Relaxed structures: CuGa2SiN4

One point defect at a time was put into CuGa2SiN4: N vacancy (next to 3 Cu); Si vacancy. The perfect cell has 32 atoms. Its lattice was held, and the atoms relaxed.

A neutral N vacancy (next to 3 Cu) in CuGa2SiN4 (P-6m2), 32-atom cell, relaxed in PBEsol (VASP):
{"group": "P-6m2", "cell": {"a": 6.381, "c": 9.34}, "sites": [["Cu", "1f", "2/3", "1/3", 0.5], ["Cu", "3k", 0.1361, 0.2722, 0.5], ["Ga", "2g", 0, 0, 0.2727], ["Ga", "6n", 0.0019, 0.5009, 0.2794], ["N", "1c", "1/3", "2/3", 0], ["N", "2i", "2/3", "1/3", 0.2134], ["N", "3j", 0.3342, 0.1671, 0], ["N", "3k", 0.0139, 0.5069, 0.5], ["N", "6n", 0.1672, 0.3345, 0.2106], ["Si", "1e", "2/3", "1/3", 0], ["Si", "3j", 0.167, 0.3339, 0]]}

A neutral Si vacancy in CuGa2SiN4 (P-6m2), 32-atom cell, relaxed in PBEsol (VASP):
{"group": "P-6m2", "cell": {"a": 6.381, "c": 9.34}, "sites": [["Cu", "1b", 0, 0, 0.5], ["Cu", "3k", 0.0037, 0.5018, 0.5], ["Ga", "2h", "1/3", "2/3", 0.2719], ["Ga", "6n", 0.3376, 0.1688, 0.2696], ["N", "1d", "1/3", "2/3", 0.5], ["N", "1e", "2/3", "1/3", 0], ["N", "2g", 0, 0, 0.291], ["N", "3j", 0.1775, 0.355, 0], ["N", "3k", 0.352, 0.176, 0.5], ["N", "6n", 0.0008, 0.5004, 0.2096], ["Si", "3j", 0.0097, 0.5049, 0]]}
